Relaxed point defects in Ni4B3 (Pnma)

Each is one defect in a periodic cell, named by the atoms that it adds and removes. Nearby atoms may have rearranged, and its site needn't be the most stable one. Unless it was free, the lattice is the bulk crystal's, which may come from another functional.

One interstitial H atom (B24HNi32), relaxed in r2SCAN with the lattice free:
57
Lattice="0 5.9621 0 0.0175 0 6.5355 11.8751 -8.9432 0.0321" pbc="T T T"
Ni 10.106 -5.219 0.067
Ni 10.106 -2.235 0.067
B 6.426 -3.727 0.164
B 6.417 -0.746 0.178
B 11.566 -6.708 0.429
B 11.56 -3.727 0.429
Ni 8.328 -3.727 0.797
Ni 8.322 -0.746 0.801
Ni 4.472 -0.746 1.118
B 2.813 0.707 1.148
Ni 4.49 2.235 1.08
B 2.813 3.762 1.148
Ni 0.591 0.746 1.621
Ni 0.591 3.723 1.621
Ni 6.541 -2.242 1.652
Ni 6.541 0.75 1.652
B 8.828 -5.22 2.084
B 8.828 -2.235 2.084
Ni 10.414 -6.708 2.181
Ni 10.413 -3.727 2.184
Ni 2.373 -0.746 2.475
Ni 2.38 2.235 2.471
H 3.977 2.235 2.63
B 5.726 -3.727 2.908
B 5.671 -0.746 2.88
B 0.465 2.235 3.111
B 0.47 5.216 3.109
Ni 7.759 -3.727 3.329
Ni 4.186 -2.168 3.28
Ni 7.723 -0.746 3.339
Ni 4.186 0.675 3.28
B 11.417 -8.198 3.432
B 11.417 -5.218 3.432
B 6.267 -2.24 3.706
B 6.267 0.747 3.706
Ni 9.515 -5.226 4.067
Ni 9.515 -2.229 4.067
Ni 1.479 0.749 4.365
Ni 1.479 3.721 4.365
B 3.051 -0.746 4.476
B 3.004 2.235 4.568
Ni 11.294 -6.708 4.918
Ni 5.37 -3.727 4.942
Ni 11.293 -3.727 4.915
Ni 5.4 -0.746 4.95
B 9.017 -3.727 5.345
B 9.009 -6.708 5.353
Ni 7.431 -5.211 5.456
Ni 7.431 -2.243 5.456
Ni 3.574 -2.22 5.771
Ni 3.574 0.728 5.771
B 0.298 0.746 6.109
B 0.298 3.723 6.109
B 5.498 -2.233 6.415
B 5.498 0.741 6.415
Ni 1.753 -0.746 6.458
Ni 1.78 2.235 6.473

One interstitial C atom (B48CNi64), relaxed in r2SCAN with the lattice free:
113
Lattice="0.0145 -5.9532 -6.5395 -11.9181 5.9532 0.0265 -23.8362 23.8127 0.0531" pbc="T T T"
Ni -13.673 3.698 -6.457
Ni -25.584 18.6 -6.451
B -5.458 -0.769 -6.411
Ni -13.696 6.694 -6.44
B -17.376 8.203 -6.385
B -17.383 11.172 -6.374
Ni -25.591 15.643 -6.43
B -29.301 20.076 -6.348
B -12.203 2.226 -6.106
B -12.222 5.192 -6.075
B -24.121 17.115 -6.08
B -24.14 14.149 -6.048
Ni -15.467 5.187 -5.737
Ni -15.467 8.201 -5.737
Ni -27.39 17.13 -5.715
Ni -27.39 20.071 -5.715
Ni -7.402 -0.83 -5.511
Ni -7.402 2.312 -5.511
B -8.964 0.741 -5.424
Ni -19.331 11.132 -5.359
Ni -19.331 14.162 -5.359
B -9.034 3.701 -5.303
B -20.952 15.64 -5.276
B -20.904 12.647 -5.176
Ni -5.31 0.741 -4.96
Ni -17.251 9.694 -4.891
Ni -17.272 12.647 -4.862
Ni -29.169 21.554 -4.865
Ni -11.3 3.683 -4.848
Ni -11.303 6.694 -4.844
Ni -23.218 15.658 -4.821
Ni -23.3 18.6 -4.85
B -3.058 -2.256 -4.478
B -14.954 6.694 -4.468
B -14.976 9.69 -4.452
B -26.924 18.6 -4.408
Ni -13.374 5.195 -4.339
Ni -13.374 8.192 -4.339
Ni -25.318 17.107 -4.32
Ni -25.318 20.093 -4.32
Ni -9.5 2.136 -4.027
Ni -9.523 5.18 -3.997
Ni -21.441 14.161 -3.971
Ni -21.419 17.205 -4
Ni -7.452 0.741 -3.663
B -6.164 2.265 -3.72
B -30 23.029 -3.667
B -18.175 11.154 -3.635
B -18.175 14.14 -3.635
B -11.439 5.197 -3.377
B -11.439 8.191 -3.377
B -23.403 17.114 -3.354
B -23.403 20.086 -3.354
Ni -7.714 3.694 -3.31
Ni -19.648 12.647 -3.273
Ni -19.632 15.647 -3.284
Ni -4.132 -0.763 -3.247
Ni -16.05 8.198 -3.221
Ni -16.11 11.16 -3.184
Ni -28.028 20.087 -3.157
B -12.397 3.715 -3.091
B -12.379 6.694 -3.093
B -24.315 15.626 -3.064
B -24.402 18.6 -3.104
B -5.53 0.741 -2.901
B -17.558 9.668 -2.825
B -17.58 12.647 -2.815
B -29.476 21.579 -2.798
Ni -14.289 6.694 -2.465
Ni -14.306 9.673 -2.461
Ni -26.255 18.6 -2.43
Ni -26.224 21.574 -2.434
C -32.693 24.553 -2.398
Ni -10.46 3.68 -2.142
Ni -10.447 6.694 -2.138
Ni -22.379 15.661 -2.115
Ni -22.626 18.6 -2.08
B -8.845 5.185 -2.041
B -20.763 14.156 -2.015
B -20.795 17.115 -1.967
B -32.713 26.038 -1.941
Ni -6.511 2.178 -1.66
Ni -12.507 5.2 -1.616
Ni -12.507 8.188 -1.616
Ni -18.471 11.146 -1.594
Ni -18.471 14.148 -1.594
Ni -24.489 17.097 -1.565
Ni -24.489 20.104 -1.565
Ni -30.347 23.116 -1.607
B -14.796 8.178 -1.178
B -14.806 11.151 -1.168
B -26.715 23.069 -1.152
Ni -16.392 9.663 -1.078
Ni -16.408 12.647 -1.064
B -26.724 20.097 -1.141
Ni -28.31 21.584 -1.052
Ni -28.304 24.553 -1.069
Ni -8.347 3.677 -0.778
Ni -8.333 6.694 -0.796
Ni -20.265 15.664 -0.752
Ni -20.255 18.6 -0.554
B -11.615 6.694 -0.394
B -11.617 9.672 -0.374
B -23.598 18.6 -0.304
B -23.535 21.575 -0.348
B -6.419 3.682 -0.165
B -18.335 12.647 -0.13
B -18.337 15.659 -0.138
B -30.242 24.553 -0.058
Ni -10.138 5.208 -0.027
Ni -10.138 8.18 -0.027
Ni -22.101 17.094 0.048
Ni -22.101 20.107 0.048

One interstitial N atom (B48NNi64), relaxed in r2SCAN with the lattice free:
113
Lattice="-0.0217 -5.9555 -6.5492 -11.9045 5.9555 -0.0396 -23.8089 23.822 -0.0793" pbc="T T T"
Ni -13.708 3.736 -6.566
Ni -25.613 15.631 -6.606
Ni -25.629 18.617 -6.609
Ni -13.676 6.706 -6.542
B -17.357 8.191 -6.461
B -29.293 20.113 -6.483
B -5.453 -0.734 -6.422
B -17.388 11.166 -6.443
B -24.184 17.122 -6.256
B -12.28 2.246 -6.216
B -12.224 5.219 -6.176
B -24.129 14.149 -6.216
Ni -27.39 17.124 -5.86
Ni -27.39 20.11 -5.86
Ni -15.461 5.219 -5.815
Ni -15.461 8.193 -5.815
B -9.469 0.751 -5.724
Ni -7.327 -0.756 -5.472
Ni -7.327 2.257 -5.472
Ni -19.323 11.145 -5.487
Ni -19.323 14.178 -5.487
B -20.96 15.644 -5.455
B -9.055 3.724 -5.415
B -20.912 12.662 -5.36
Ni -11.332 3.713 -4.965
Ni -17.242 9.681 -4.952
Ni -17.264 12.662 -4.964
Ni -23.236 15.655 -5.004
Ni -23.3 18.617 -5.044
Ni -29.146 21.598 -4.992
Ni -5.299 0.751 -4.941
Ni -11.297 6.706 -4.945
N -8.422 0.751 -4.822
B -26.883 18.617 -4.579
B -3.08 -2.229 -4.486
B -14.971 6.706 -4.521
B -14.984 9.685 -4.526
Ni -25.301 17.12 -4.48
Ni -25.301 20.114 -4.48
Ni -13.375 5.214 -4.43
Ni -13.375 8.198 -4.43
Ni -9.531 2.273 -4.073
Ni -9.522 5.181 -4.091
Ni -21.427 14.186 -4.13
Ni -21.436 17.095 -4.112
B -6.206 2.232 -3.663
B -18.156 11.166 -3.736
B -18.156 14.157 -3.736
B -30.014 23.091 -3.742
B -11.445 5.202 -3.479
B -11.445 8.21 -3.479
B -23.358 17.137 -3.508
B -23.358 20.097 -3.508
Ni -19.618 12.662 -3.421
Ni -7.696 3.736 -3.307
Ni -16.06 8.201 -3.263
Ni -16.093 11.185 -3.275
Ni -19.6 15.632 -3.346
Ni -27.998 20.094 -3.314
Ni -4.156 -0.745 -3.223
B -12.388 3.716 -3.188
B -12.388 6.706 -3.197
B -24.292 15.652 -3.228
B -24.282 18.617 -3.222
Ni -31.61 24.573 -3.162
B -5.653 0.751 -2.873
B -17.542 9.684 -2.898
B -17.55 12.662 -2.915
B -29.447 21.595 -2.937
Ni -26.194 18.617 -2.597
Ni -26.197 21.576 -2.587
Ni -14.286 6.706 -2.545
Ni -14.292 9.703 -2.548
Ni -10.469 6.706 -2.273
Ni -22.346 15.684 -2.261
Ni -10.441 3.684 -2.222
B -20.76 14.175 -2.165
Ni -22.338 18.617 -2.212
B -8.856 5.193 -2.126
B -32.678 26.067 -2.085
B -20.774 17.123 -2.045
Ni -12.516 5.203 -1.719
Ni -12.516 8.209 -1.719
Ni -18.429 11.189 -1.677
Ni -18.429 14.135 -1.677
Ni -24.407 17.144 -1.726
Ni -24.407 20.09 -1.726
Ni -30.328 23.07 -1.685
Ni -6.519 2.253 -1.605
B -14.801 8.203 -1.271
B -14.775 11.184 -1.255
B -26.68 20.095 -1.295
B -26.705 23.075 -1.311
Ni -16.361 12.662 -1.156
Ni -28.28 21.577 -1.186
Ni -28.285 24.573 -1.192
Ni -16.376 9.702 -1.146
Ni -8.359 6.706 -0.903
Ni -8.332 3.751 -0.794
Ni -20.236 15.617 -0.834
Ni -20.231 18.617 -0.751
B -11.673 6.706 -0.513
B -11.642 9.704 -0.471
B -23.497 18.617 -0.482
B -23.546 21.575 -0.511
Ni -10.226 5.191 -0.23
Ni -10.226 8.221 -0.23
B -18.286 12.662 -0.203
B -18.305 15.635 -0.182
B -30.212 24.573 -0.215
B -6.401 3.733 -0.142
Ni -22.041 17.111 -0.122
Ni -22.041 20.123 -0.122

One interstitial Al atom (AlB48Ni64), relaxed in r2SCAN with the lattice free:
113
Lattice="0.0022 -5.987 -6.5355 -11.9401 5.985 0.0059 -23.8723 23.9555 0.0011" pbc="T T T"
Ni -13.753 3.784 -6.473
Ni -13.714 6.779 -6.459
Ni -22.09 11.247 -6.513
Ni -22.129 14.301 -6.512
Ni -25.657 15.76 -6.456
Ni -25.686 18.737 -6.474
B -5.48 -0.711 -6.395
B -17.386 8.273 -6.356
B -17.431 11.27 -6.38
B -29.372 20.249 -6.387
B -12.324 2.271 -6.099
B -12.245 5.289 -6.089
B -24.19 14.265 -6.089
B -24.202 17.242 -6.099
Ni -15.51 5.273 -5.739
Ni -15.491 8.28 -5.748
Ni -27.458 17.261 -5.735
Ni -27.46 20.243 -5.743
Ni -7.438 -0.588 -5.564
Ni -19.414 11.162 -5.51
B -9.008 0.847 -5.412
Ni -7.402 2.261 -5.422
Ni -19.364 14.272 -5.425
B -20.955 15.77 -5.377
B -9.038 3.728 -5.31
B -20.999 12.738 -5.278
Ni -5.32 0.802 -4.905
Ni -11.382 3.752 -4.864
Ni -11.32 6.788 -4.852
Ni -17.284 9.769 -4.89
Ni -17.321 12.763 -4.912
Ni -23.3 15.756 -4.857
Ni -23.358 18.759 -4.875
Ni -29.229 21.749 -4.928
B -3.094 -2.218 -4.465
B -15.012 6.779 -4.467
B -15.014 9.777 -4.464
B -26.972 18.754 -4.453
Ni -13.424 5.28 -4.354
Ni -13.417 8.271 -4.351
Ni -25.38 20.248 -4.352
Ni -25.364 17.249 -4.344
Ni -21.521 17.313 -4.245
Ni -9.556 2.245 -4.043
Ni -9.572 5.22 -4.04
Ni -21.434 14.3 -3.939
B -6.224 2.299 -3.68
B -18.159 11.235 -3.685
B -18.229 14.255 -3.663
B -30.05 23.289 -3.694
Ni -19.53 15.912 -3.634
Ni -19.632 12.603 -3.48
Ni -7.645 0.822 -3.412
B -11.513 5.244 -3.414
B -11.507 8.263 -3.379
B -23.405 17.279 -3.383
B -23.438 20.252 -3.394
Ni -7.732 3.763 -3.326
Ni -4.152 -0.703 -3.232
Ni -16.117 8.283 -3.199
Ni -16.106 11.262 -3.221
Ni -28.063 20.238 -3.202
B -12.453 3.764 -3.102
B -12.456 6.758 -3.119
B -24.41 15.766 -3.123
B -24.388 18.758 -3.103
B -17.557 12.734 -2.867
B -29.459 21.77 -2.876
B -5.616 0.8 -2.85
B -17.588 9.768 -2.84
B -19.962 14.331 -2.556
Ni -14.348 6.772 -2.474
Ni -14.343 9.773 -2.468
Ni -26.284 18.752 -2.472
Ni -26.286 21.74 -2.483
Ni -10.496 3.752 -2.155
B -8.866 5.232 -2.081
Ni -10.599 6.649 -2.148
Ni -22.645 15.763 -2.09
Al -20.816 17.244 -2.088
Ni -22.511 18.867 -2.112
B -32.73 26.206 -2.09
B -21.451 14.234 -1.815
Ni -6.543 2.281 -1.635
Ni -12.592 5.24 -1.617
Ni -12.603 8.243 -1.614
Ni -18.502 11.254 -1.617
Ni -18.281 14.254 -1.622
Ni -24.513 17.286 -1.604
Ni -24.528 20.266 -1.605
Ni -30.383 23.241 -1.625
B -14.852 8.268 -1.188
B -14.828 11.269 -1.183
B -26.776 20.25 -1.192
B -26.77 23.242 -1.189
Ni -16.438 9.768 -1.081
Ni -16.397 12.714 -1.077
Ni -28.328 21.784 -1.078
Ni -28.361 24.748 -1.089
Ni -8.369 6.856 -0.921
Ni -8.367 3.746 -0.794
Ni -20.275 15.502 -0.76
Ni -20.285 18.898 -0.665
B -11.723 6.738 -0.381
B -11.728 9.775 -0.351
B -23.589 18.759 -0.356
B -23.592 21.744 -0.387
B -6.447 3.781 -0.145
Ni -10.195 5.269 -0.1
B -18.334 12.777 -0.15
B -18.328 15.742 -0.134
B -30.307 24.737 -0.136
Ni -10.269 8.221 0

One interstitial S atom (B48Ni64S), relaxed in r2SCAN with the lattice free:
113
Lattice="0.0428 5.9843 -6.5455 -11.9228 5.9681 0.0634 -23.8229 23.9174 0.1386" pbc="T T T"
B -5.417 11.266 -6.415
Ni -13.675 15.713 -6.408
Ni -13.648 18.728 -6.415
B -17.364 20.23 -6.354
Ni -22.041 23.238 -6.392
Ni -22.048 26.241 -6.415
Ni -25.564 27.678 -6.363
B -17.36 23.19 -6.326
Ni -25.567 30.636 -6.348
B -29.243 32.145 -6.268
B -12.211 14.197 -6.037
B -12.186 17.222 -6.037
B -24.113 26.187 -5.985
B -24.099 29.162 -5.984
Ni -3.512 8.217 -5.769
Ni -15.431 17.24 -5.705
Ni -15.444 20.235 -5.707
Ni -27.367 29.149 -5.638
Ni -7.349 11.328 -5.523
B -8.911 9.707 -5.393
B -8.998 12.718 -5.281
Ni -19.309 20.186 -5.334
Ni -19.326 23.218 -5.317
Ni -31.188 32.048 -5.331
B -20.89 21.696 -5.112
B -20.91 24.709 -5.148
Ni -5.23 9.746 -4.978
Ni -17.203 18.746 -4.875
Ni -11.291 12.681 -4.795
Ni -11.296 15.712 -4.812
Ni -17.248 21.711 -4.824
Ni -29.127 30.637 -4.764
Ni -23.197 24.714 -4.729
Ni -23.285 27.674 -4.743
B -3.053 6.723 -4.475
Ni -1.481 5.258 -4.369
B -14.935 15.709 -4.441
B -14.946 18.736 -4.421
Ni -13.366 14.197 -4.296
Ni -13.353 17.222 -4.299
B -26.897 27.68 -4.329
Ni -25.306 26.178 -4.233
Ni -9.472 11.109 -4.022
Ni -21.431 20.18 -3.913
Ni -21.434 23.197 -3.89
Ni -7.369 9.744 -3.783
Ni -33.316 32.235 -3.818
B -6.134 8.207 -3.709
B -18.023 17.257 -3.667
B -18.112 20.211 -3.611
B -30.065 29.178 -3.523
B -11.5 11.211 -3.342
B -11.448 14.225 -3.34
Ni -19.539 18.724 -3.325
B -23.364 23.177 -3.272
B -23.396 26.16 -3.263
Ni -4.185 5.253 -3.201
Ni -16.029 14.201 -3.177
Ni -16.007 17.225 -3.188
Ni -19.612 21.696 -3.237
Ni -31.527 30.636 -3.168
B -12.471 9.72 -3.076
B -12.408 12.719 -3.056
Ni -27.981 26.196 -3.089
B -24.3 21.682 -2.99
B -24.312 24.67 -2.982
B -5.639 6.757 -2.838
B -17.427 15.721 -2.848
B -17.484 18.717 -2.806
B -29.461 27.675 -2.711
B -8.749 9.585 -2.555
Ni -2.402 3.771 -2.473
Ni -14.301 12.707 -2.409
Ni -14.283 15.714 -2.426
Ni -26.212 24.679 -2.356
Ni -10.689 9.64 -2.059
Ni -22.45 18.746 -2.038
B -20.726 20.269 -2.01
Ni -22.36 21.694 -2.029
S -20.776 17.321 -1.861
B -32.646 29.155 -1.896
Ni -34.327 30.606 -1.942
B -9.092 8.136 -1.807
Ni -6.547 5.251 -1.615
Ni -18.471 14.295 -1.607
Ni -18.38 17.197 -1.597
Ni -12.587 8.193 -1.546
Ni -12.532 11.236 -1.547
Ni -24.447 20.198 -1.495
Ni -24.439 23.174 -1.497
Ni -30.327 26.176 -1.501
Ni -4.472 3.765 -1.081
B -14.806 11.232 -1.122
B -14.791 14.227 -1.139
Ni -16.381 15.713 -1.054
B -26.711 23.175 -1.073
B -26.703 26.168 -1.062
Ni -16.4 12.742 -1.035
Ni -28.284 24.678 -0.972
Ni -8.348 6.723 -0.747
Ni -20.248 18.855 -0.616
Ni -32.146 27.651 -0.629
Ni -20.296 15.644 -0.507
B -11.654 6.712 -0.315
B -11.686 9.719 -0.289
B -23.549 21.695 -0.271
B -23.561 18.71 -0.243
B -6.4 3.753 -0.141
B -18.333 12.764 -0.11
B -18.329 15.727 -0.05
Ni -10.153 5.205 0.034
B -30.209 24.664 -0.009
Ni -10.199 8.16 0.057
